Relaxed crystal structures

ZrNCl (R-3m), relaxed in PBE:
{"group": "R-3m", "cell": {"a": 3.629, "c": 30.864}, "sites": [["Zr", "6c", 0, 0, 0.1243], ["N", "6c", 0, 0, 0.1946], ["Cl", "6c", 0, 0, 0.3989]]}

Zr2N2S (P63/mmc), relaxed in PBE:
{"group": "P6_3/mmc", "cell": {"a": 3.627, "c": 12.877}, "sites": [["Zr", "4f", "1/3", "2/3", 0.1022], ["N", "4f", "1/3", "2/3", 0.932], ["S", "2b", 0, 0, 0.25]]}

KZr2N3 (I4/mmm), relaxed in PBE:
{"group": "I4/mmm", "cell": {"a": 4.146, "c": 11.126}, "sites": [["K", "2a", 0, 0, 0], ["Zr", "4e", 0, 0, 0.3184], ["N", "4d", 0, 0.5, 0.25], ["N", "2b", 0, 0, 0.5]]}

CsZr2N3 (I4/mmm), relaxed in PBE:
{"group": "I4/mmm", "cell": {"a": 4.262, "c": 11.027}, "sites": [["Cs", "2a", 0, 0, 0], ["Zr", "4e", 0, 0, 0.3162], ["N", "4d", 0, 0.5, 0.25], ["N", "2b", 0, 0, 0.5]]}

RbZr2N3 (I4/mmm), relaxed in PBE:
{"group": "I4/mmm", "cell": {"a": 4.194, "c": 11.076}, "sites": [["Rb", "2a", 0, 0, 0], ["Zr", "4e", 0, 0, 0.3175], ["N", "4d", 0, 0.5, 0.25], ["N", "2b", 0, 0, 0.5]]}

MgZrN2 (I41/amd), relaxed in PBE:
{"group": "I4_1/amd", "origin": 1, "cell": {"a": 4.475, "c": 9.25}, "sites": [["Zr", "4a", 0, 0, 0], ["Mg", "4b", 0, 0, 0.5], ["N", "8e", 0, 0, 0.24]]}

CaZrN2 (I41/amd), relaxed in PBE:
{"group": "I4_1/amd", "origin": 1, "cell": {"a": 4.703, "c": 9.6}, "sites": [["Zr", "4a", 0, 0, 0], ["Ca", "4b", 0, 0, 0.5], ["N", "8e", 0, 0, 0.2305]]}
